Relaxed structures: P-6m2 NbN(10-10) on R32 Ni3Se2(10-11)

2 cells of NbN(10-10) on 1 of Ni3Se2(10-11), with [1-21-3] along [1-10-1]; the film is strained by +2.5% and +1.1% in the plane and −0.9% along its normal. The learned potential PET-MAD placed the film on the substrate, for up to three pairs of terminations. DFT then relaxed up to 6 Å on each side of the interface, with the rest of the substrate held and the rest of the film rigid, and the same atoms of each slab alone.

The interface (10 N, 10 Nb, 9 Ni and 6 Se atoms), relaxed in r2SCAN+rVV10:
35
Lattice="4.1899 0 0 -0.0483 4.1897 0 0 0 38.4" pbc="T T F"
Se 0.953 0.864 7.457
Ni 0.007 2.937 7.766
Ni 3.053 0.894 8.603
Se 2.983 3.002 9.721
Ni 0.927 4.16 9.696
Se 1.015 1.037 11.746
Ni 4.098 3.101 11.775
Ni 3.093 0.988 12.816
Ni 0.949 4.145 13.846
Se 3.029 3.069 13.884
Ni 4.136 3.114 15.94
Se 1.034 1.013 15.963
Ni 3.108 1.019 16.988
Se 3.033 3.114 17.95
Ni 0.945 4.095 18.238
N 1.078 3.734 20.174
N 3.218 1.599 20.3
Nb 1.114 1.604 20.848
Nb 3.193 3.702 20.842
N 0.087 0.561 22.582
N 2.143 2.673 22.573
Nb 2.173 0.569 23.412
Nb 0.053 2.664 23.411
N 3.209 1.616 25.107
N 1.09 3.711 25.107
Nb 1.112 1.617 25.948
Nb 3.182 3.712 25.948
N 0.075 0.571 27.632
N 2.146 2.666 27.632
Nb 2.17 0.571 28.488
Nb 0.051 2.666 28.488
N 3.207 1.618 30.177
N 1.087 3.713 30.177
Nb 1.114 1.623 30.962
Nb 3.185 3.717 30.962

The strained slab of P-6m2 NbN(10-10) alone (10 N and 10 Nb atoms), relaxed in r2SCAN+rVV10:
20
Lattice="4.1899 0 0 -0.0483 4.1897 0 0 0 24" pbc="T T F"
N 3.199 1.56 6.674
N 1.08 3.655 6.674
Nb 1.104 1.56 7.237
Nb 3.175 3.655 7.237
N 0.069 0.512 9.007
N 2.139 2.607 9.007
Nb 2.163 0.512 9.824
Nb 0.044 2.607 9.824
N 3.2 1.559 11.523
N 1.081 3.654 11.523
Nb 1.102 1.56 12.364
Nb 3.173 3.655 12.364
N 0.065 0.514 14.048
N 2.136 2.609 14.048
Nb 2.16 0.514 14.904
Nb 0.041 2.609 14.904
N 3.197 1.562 16.594
N 1.078 3.656 16.594
Nb 1.104 1.566 17.379
Nb 3.175 3.66 17.379
